Relaxed structures from a DFT study of interstitial H in amorphous Ga-Zn oxide (Ga:Zn = 5:1)

They can include metastable forms and reference structures, such as a clean host or a free molecule. Learned potentials proposed many of the starting structures, and made any amorphous part.

A periodic cell (Ga60HO102Zn12, charge -1), relaxed in r2SCAN:
175
Lattice="12.8936 0 0 0 12.8936 0 0 0 12.8936" pbc="T T T"
O 5.867 0.294 0.018
Ga 7.404 1.289 0.211
O 11.87 2.463 0.154
O 3.473 5.567 0.176
O 3.642 11.84 0.172
O 2.16 2.83 0.293
O 0.374 5.061 0.257
Zn 7.15 7.555 0.297
O 0.192 7.608 0.432
H 12.254 11.795 0.4
Ga 5.244 5.13 0.539
O 11.495 11.198 0.488
Ga 12.276 9.398 0.563
O 3.263 8.85 0.681
Ga 2.053 4.568 0.789
Zn 9.983 12.384 0.844
O 10.67 8.51 1.19
O 7.857 9.295 1.151
O 8.581 4.021 1.341
O 10.951 5.976 1.337
O 5.875 6.695 1.374
Ga 4.816 12.489 1.407
Zn 2.242 1.201 1.5
O 5.544 3.836 1.715
Ga 12.829 6.251 1.749
O 0.697 10.151 1.744
Ga 11.967 2.147 1.978
O 10.937 0.698 2.134
O 7.284 1.495 2.059
Ga 2.345 9.373 2.144
Ga 7.161 3.352 2.319
Ga 9.976 4.723 2.284
O 8.772 11.86 2.295
O 3.826 0.743 2.459
O 1.494 5.25 2.455
O 0.804 1.893 2.671
Ga 8.432 10.108 2.73
O 5.74 11.862 2.849
O 11.336 3.627 2.891
Ga 10.443 7.55 2.885
Ga 5.729 6.78 3.149
Ga 12.871 11.251 3.138
O 1.915 7.96 3.239
Ga 7.984 0.291 3.312
O 3.381 10.349 3.273
O 12.197 7.138 3.384
O 9.435 6.027 3.491
Ga 2.462 6.249 3.615
Zn 5.236 10.165 3.629
O 9.607 8.995 3.685
O 4.206 5.898 3.813
O 6.008 8.469 3.803
Ga 11.04 12.859 3.852
Ga 4.855 0.354 4.031
O 7.578 3.501 4.088
O 1.382 12.232 4.107
O 9.415 1.011 4.289
Ga 0.978 1.084 4.338
O 0.186 9.841 4.512
O 7.837 10.6 4.458
O 6.562 6.099 4.644
Ga 0.51 7.983 4.556
O 6.741 0.414 4.715
O 4.747 2.142 4.707
Zn 11.906 3.3 4.693
O 12.102 1.294 4.919
Zn 8.336 5.262 4.921
Zn 2.652 11.03 4.924
Ga 6.482 2.521 5.218
O 1.493 6.424 5.161
O 10.733 11.731 5.331
O 4.122 12.306 5.45
Ga 9.081 9.464 5.506
Ga 4.91 5.46 5.551
Ga 6.419 8.047 5.602
O 1.949 1.956 5.695
Ga 9.427 2.116 5.746
O 10.277 3.74 5.786
Ga 11.932 10.422 5.826
Ga 7.112 11.561 5.944
O 5.896 9.98 6.044
Ga 3.701 2.762 6.122
O 3.203 4.538 6.099
O 12.833 4.159 6.154
O 8.159 7.947 6.171
O 10.749 9.094 6.317
O 5.658 3.934 6.358
O 7.763 2.438 6.506
Ga 1.479 5.149 6.457
O 5.058 7.064 6.515
O 0.34 8.245 6.542
O 3.017 9.836 6.499
Zn 11.29 0.046 6.832
O 8.183 5.274 6.876
O 8.571 10.733 6.869
Ga 11.284 4.616 7.103
O 10.732 6.394 7.163
Ga 3.946 12.824 7.203
O 9.794 1.139 7.292
O 12.477 11.361 7.302
O 6.811 12.814 7.34
Ga 1.289 1.554 7.383
Ga 1.879 8.732 7.404
Ga 4.658 9.939 7.396
Ga 11.649 7.962 7.48
O 4.141 1.707 7.584
O 2.104 12.758 7.629
Ga 6.952 4.228 7.734
Ga 8.9 6.754 7.696
O 12.47 1.245 7.941
Ga 8.087 1.24 7.999
O 2.8 7.343 8.084
O 1 5.454 8.188
O 4.674 11.548 8.305
Ga 4.676 6.968 8.379
Ga 0.978 11.544 8.431
Ga 8.646 10.063 8.54
O 1.861 2.841 8.561
O 5.256 8.71 8.671
O 6.027 5.55 8.76
O 8.952 8.287 8.785
O 7.349 2.818 8.917
O 11.544 4.191 8.918
O 1.535 9.849 8.871
Ga 6.41 12.159 9.062
O 12.013 8.411 9.173
Ga 0.525 3.92 9.352
O 7.107 10.504 9.449
Zn 3.432 2.027 9.499
O 9.012 5.824 9.465
Ga 2.065 6.299 9.504
O 8.152 0.194 9.571
O 10.069 10.804 9.589
Ga 12.311 0.952 9.737
O 3.859 6.116 9.954
O 0.483 12.353 10.044
O 5.644 0.623 10.078
Ga 10.466 5.026 10.223
O 4.761 3.212 10.289
Ga 5.208 4.971 10.348
Ga 11 9.35 10.337
Ga 6.372 2.289 10.382
Ga 5.79 9.382 10.382
O 0.134 2.433 10.576
Zn 8.47 7.343 10.554
Ga 1.07 9.291 10.588
Ga 9.442 12.302 10.582
O 10.756 0.767 10.679
O 1.168 5.059 10.66
O 3.113 0.556 10.812
O 1.568 7.537 10.913
O 5.123 10.948 11.168
O 11.344 6.31 11.324
O 4.375 8.556 11.294
O 9.785 3.762 11.368
O 2.105 10.561 11.45
O 7.175 8.63 11.456
O 12.414 9.592 11.518
Ga 1.763 12.37 11.486
Ga 4.697 12.71 11.493
O 9.809 8.645 11.567
Ga 0.265 6.335 11.796
O 6.185 5.324 11.854
Ga 10.37 2.156 11.961
O 7.141 2.704 11.972
O 8.851 11.481 12.111
Ga 3.748 10.081 12.242
Ga 0.665 2.218 12.312
Zn 8.122 4.485 12.298
Zn 3.338 7.317 12.261
Ga 8.464 9.755 12.339
O 8.637 6.447 12.494
O 1.013 0.442 12.85
O 9.188 1.052 12.79
Ga 10.36 7.108 12.783

A periodic cell (Ga60HO102Zn12, charge -1), relaxed in HSE06:
175
Lattice="12.8936 0 0 0 12.8936 0 0 0 12.8936" pbc="T T T"
Ga 7.425 1.308 0.165
O 11.882 2.444 0.157
O 3.47 5.579 0.194
O 3.684 11.842 0.164
O 2.152 2.848 0.297
O 0.382 5.083 0.258
Zn 7.156 7.573 0.317
O 0.179 7.617 0.431
H 12.233 11.783 0.413
Ga 5.243 5.151 0.539
O 11.475 11.191 0.489
Ga 12.261 9.4 0.571
O 3.231 8.871 0.692
Ga 2.051 4.581 0.793
Zn 9.968 12.39 0.859
O 10.665 8.5 1.197
O 7.865 9.318 1.174
O 8.591 4.051 1.333
O 10.96 5.975 1.338
O 5.876 6.708 1.389
Ga 4.855 12.519 1.382
Zn 2.253 1.224 1.502
O 5.554 3.849 1.695
Ga 12.827 6.266 1.748
O 0.664 10.151 1.759
O 7.336 1.537 1.992
Ga 11.965 2.144 1.983
O 10.922 0.708 2.139
Ga 2.303 9.37 2.148
Ga 7.171 3.376 2.295
Ga 9.983 4.732 2.285
O 8.763 11.881 2.332
O 3.855 0.76 2.428
O 1.486 5.263 2.452
O 0.8 1.881 2.672
Ga 8.421 10.137 2.76
O 5.749 11.856 2.818
O 11.33 3.623 2.887
Ga 10.439 7.557 2.887
Ga 5.697 6.802 3.16
O 1.897 7.959 3.247
Ga 12.869 11.261 3.161
Ga 7.983 0.361 3.291
O 3.349 10.338 3.264
O 12.19 7.153 3.383
O 9.439 6.038 3.485
Zn 5.209 10.154 3.486
Ga 2.444 6.252 3.623
O 9.588 8.998 3.684
O 4.186 5.912 3.824
O 5.963 8.485 3.828
Ga 11.03 12.87 3.858
Ga 4.849 0.407 4.012
O 7.558 3.549 4.064
O 1.387 12.234 4.121
O 9.41 1.029 4.291
Ga 0.967 1.08 4.341
O 0.182 9.844 4.53
O 7.831 10.592 4.508
O 6.677 0.629 4.573
O 6.536 6.133 4.65
Ga 0.497 7.988 4.565
O 4.671 2.2 4.689
Zn 11.896 3.303 4.697
O 12.097 1.302 4.907
Zn 8.308 5.292 4.912
Zn 2.679 11.037 4.925
Ga 6.452 2.529 5.156
O 1.473 6.422 5.159
O 10.732 11.744 5.338
O 4.152 12.312 5.423
Ga 9.102 9.392 5.513
Ga 4.889 5.46 5.558
Ga 6.408 8.024 5.619
O 1.92 1.957 5.703
Ga 9.398 2.141 5.737
O 10.279 3.741 5.794
Ga 11.919 10.434 5.829
Ga 3.669 2.769 6.116
O 3.187 4.546 6.114
Ga 7.147 11.373 6.062
O 12.824 4.179 6.152
O 8.162 7.902 6.16
O 5.936 9.89 6.17
O 5.648 3.941 6.339
O 10.784 9.054 6.278
O 7.727 2.431 6.476
Ga 1.468 5.156 6.46
O 5.049 7.048 6.537
O 3.024 9.84 6.527
O 0.354 8.229 6.555
Zn 11.276 0.055 6.833
O 8.18 5.26 6.877
O 8.647 10.642 6.909
Ga 11.283 4.611 7.107
O 10.736 6.386 7.189
Ga 3.938 12.815 7.172
O 9.789 1.167 7.273
O 12.456 11.35 7.319
O 6.851 12.752 7.277
Ga 1.291 1.537 7.39
Ga 1.879 8.732 7.417
Ga 11.659 7.952 7.481
Ga 4.642 9.914 7.455
O 4.116 1.695 7.564
O 2.099 12.737 7.609
Ga 6.939 4.207 7.705
Ga 8.904 6.717 7.718
O 12.477 1.222 7.948
Ga 8.085 1.231 7.96
O 2.796 7.351 8.106
O 1.02 5.442 8.196
O 4.69 11.562 8.28
Ga 4.672 6.948 8.392
Ga 0.966 11.542 8.427
O 1.849 2.82 8.573
Ga 8.661 10.021 8.593
O 5.215 8.69 8.73
O 6.021 5.524 8.757
O 8.922 8.245 8.802
O 7.343 2.793 8.881
O 11.557 4.191 8.919
O 1.516 9.848 8.878
Ga 6.425 12.148 9.035
O 11.991 8.407 9.173
Ga 0.532 3.919 9.355
O 7.094 10.486 9.425
O 8.166 0.16 9.518
Zn 3.44 2.027 9.488
O 9.021 5.8 9.481
Ga 2.068 6.297 9.514
O 10.066 10.786 9.624
Ga 12.325 0.95 9.742
O 3.859 6.098 9.953
O 0.507 12.362 10.041
O 5.675 0.61 10.057
Ga 10.482 5.016 10.226
O 4.773 3.204 10.278
Ga 5.213 4.962 10.348
Ga 6.378 2.284 10.35
Ga 5.802 9.372 10.41
Ga 11.02 9.351 10.36
O 0.135 2.431 10.584
Zn 8.487 7.33 10.575
Ga 1.091 9.299 10.604
Ga 9.438 12.307 10.584
O 10.762 0.762 10.661
O 1.155 5.069 10.66
O 3.142 0.551 10.802
O 1.572 7.541 10.922
O 5.118 10.943 11.145
O 11.344 6.309 11.328
O 9.814 3.757 11.375
O 4.424 8.55 11.373
O 2.131 10.568 11.446
O 7.2 8.646 11.473
O 12.434 9.602 11.526
Ga 1.791 12.377 11.475
Ga 4.721 12.703 11.471
O 9.828 8.648 11.585
Ga 0.26 6.342 11.796
Ga 10.394 2.149 11.949
O 7.166 2.709 11.922
O 6.178 5.32 11.856
O 8.845 11.479 12.106
Ga 0.674 2.213 12.314
Zn 8.137 4.489 12.288
Zn 3.319 7.335 12.293
Ga 3.761 10.088 12.257
Ga 8.485 9.755 12.36
O 8.639 6.46 12.5
O 9.2 1.036 12.742
O 1.047 0.447 12.836
Ga 10.365 7.101 12.79
O 5.89 0.31 12.878

A periodic cell (Ga60O102Zn12), relaxed in r2SCAN:
174
Lattice="12.8936 0 0 0 12.8936 0 0 0 12.8936" pbc="T T T"
O 3.513 5.623 0.125
O 3.721 11.835 0.145
O 9.331 1.049 0.154
Ga 7.496 1.243 0.247
O 11.905 2.41 0.189
O 0.444 5.023 0.172
O 2.229 2.875 0.279
Zn 7.197 7.621 0.292
O 0.166 7.56 0.396
Ga 5.275 5.153 0.496
O 3.479 8.841 0.63
Ga 12.274 9.312 0.599
Ga 2.122 4.614 0.761
Zn 10.211 12.257 0.933
O 7.901 9.369 1.124
O 10.999 5.73 1.211
O 10.609 8.294 1.163
O 8.517 3.988 1.333
O 5.926 6.713 1.33
Ga 4.898 12.461 1.392
Zn 2.301 1.25 1.458
O 0.963 10.098 1.506
O 11.468 10.811 1.495
O 5.496 3.886 1.718
Ga 12.797 6.173 1.675
Ga 12.062 2.073 1.977
O 7.169 1.497 2.066
Ga 2.553 9.373 2.082
Ga 9.956 4.641 2.236
O 11.447 0.373 2.299
Ga 7.095 3.349 2.327
O 8.82 11.946 2.305
O 3.845 0.701 2.414
O 1.501 5.288 2.413
O 0.89 1.982 2.691
Ga 8.517 10.168 2.696
Ga 12.867 11.097 2.71
O 11.202 3.425 2.894
Ga 10.408 7.529 2.891
O 5.859 11.946 2.873
Ga 5.702 6.815 3.093
O 1.976 8.034 3.222
O 3.486 10.438 3.233
Ga 7.726 0.183 3.273
O 12.184 7.086 3.306
O 9.459 5.976 3.44
Ga 2.445 6.294 3.589
O 9.569 8.975 3.683
O 4.19 5.928 3.774
O 5.991 8.482 3.805
Zn 5.316 10.271 3.853
O 1.032 12.168 3.889
Ga 10.771 0.255 3.976
Ga 4.789 0.434 4.022
O 7.526 3.515 4.099
O 9.204 1.16 4.202
O 12.815 9.818 4.181
Ga 0.877 1.066 4.29
Ga 0.478 8.025 4.423
O 7.87 10.711 4.417
O 6.561 6.101 4.588
O 4.686 2.228 4.657
Zn 11.869 3.376 4.676
O 6.64 0.468 4.795
Zn 2.544 11.114 4.757
Zn 8.346 5.246 4.887
O 12.029 1.356 4.958
O 1.445 6.498 5.122
O 10.808 11.737 5.084
Ga 6.411 2.572 5.247
O 3.866 12.456 5.362
Ga 4.856 5.45 5.506
Ga 6.462 7.874 5.515
Ga 9.044 9.525 5.475
O 1.858 1.902 5.654
Ga 9.316 2.236 5.707
Ga 11.957 10.424 5.691
O 10.233 3.82 5.766
O 5.825 10.218 5.901
O 3.133 4.543 6.006
Ga 7.116 11.662 5.956
Ga 3.591 2.759 6.066
O 12.803 4.207 6.114
O 8.139 8.017 6.174
O 10.713 9.201 6.308
O 5.618 3.984 6.366
Ga 1.443 5.209 6.405
O 0.304 8.475 6.412
O 2.968 9.946 6.416
O 7.703 2.523 6.545
O 5.028 7.063 6.454
Zn 11.281 0.072 6.793
O 8.162 5.341 6.841
O 8.578 10.807 6.838
O 9.74 1.124 7.147
Ga 11.274 4.687 7.081
O 10.752 6.475 7.127
O 12.499 11.438 7.131
Ga 3.856 12.847 7.167
Ga 4.641 10.009 7.286
Ga 1.225 1.581 7.376
Ga 11.647 8.065 7.439
Ga 1.857 8.836 7.351
O 6.839 12.888 7.374
O 4.096 1.732 7.523
Ga 6.957 4.264 7.719
Ga 8.915 6.784 7.692
O 2.046 12.805 7.656
Ga 8.103 1.287 8.027
O 12.417 1.266 7.966
O 2.78 7.445 8.026
O 0.968 5.536 8.127
O 4.669 11.601 8.231
Ga 4.675 7.032 8.325
Ga 0.897 11.591 8.409
O 1.844 2.884 8.508
O 5.292 8.777 8.54
Ga 8.666 10.091 8.493
O 6.041 5.609 8.729
O 8.961 8.317 8.767
O 1.462 9.906 8.847
O 7.386 2.875 8.943
O 11.544 4.207 8.875
O 12.03 8.467 9.15
Ga 6.394 12.193 9.051
Ga 0.532 3.974 9.306
O 9.031 5.834 9.437
Ga 2.046 6.393 9.437
O 7.14 10.551 9.414
Zn 3.44 2.041 9.461
O 10.104 10.815 9.532
O 8.194 0.228 9.602
Ga 12.315 1.017 9.773
O 3.846 6.152 9.862
O 0.448 12.384 10.045
O 5.655 0.66 10.065
O 4.775 3.229 10.25
Ga 10.46 4.994 10.202
Ga 5.192 4.997 10.282
Ga 5.822 9.415 10.298
Ga 10.99 9.354 10.337
Ga 6.392 2.315 10.392
Zn 8.472 7.348 10.539
Ga 9.51 12.3 10.542
O 0.149 2.507 10.579
O 1.208 5.114 10.584
Ga 1.019 9.36 10.597
O 10.763 0.804 10.713
O 3.13 0.57 10.786
O 1.536 7.601 10.874
O 4.361 8.59 11.13
O 5.129 10.981 11.063
O 11.361 6.278 11.272
O 9.805 3.745 11.382
O 7.197 8.693 11.436
O 2.115 10.593 11.428
O 9.824 8.599 11.539
Ga 1.764 12.403 11.475
Ga 4.722 12.731 11.483
O 12.356 9.714 11.578
Ga 0.285 6.328 11.742
O 6.185 5.277 11.796
Ga 10.37 2.149 12.025
O 7.228 2.629 11.972
O 9.203 11.44 12.143
Zn 3.412 7.341 12.165
Ga 3.786 10.099 12.156
Ga 0.714 2.294 12.306
Zn 8.106 4.458 12.282
Ga 8.548 9.765 12.321
O 8.607 6.415 12.453
O 1.088 0.521 12.838
Ga 10.356 6.96 12.758
O 5.978 0.211 12.884
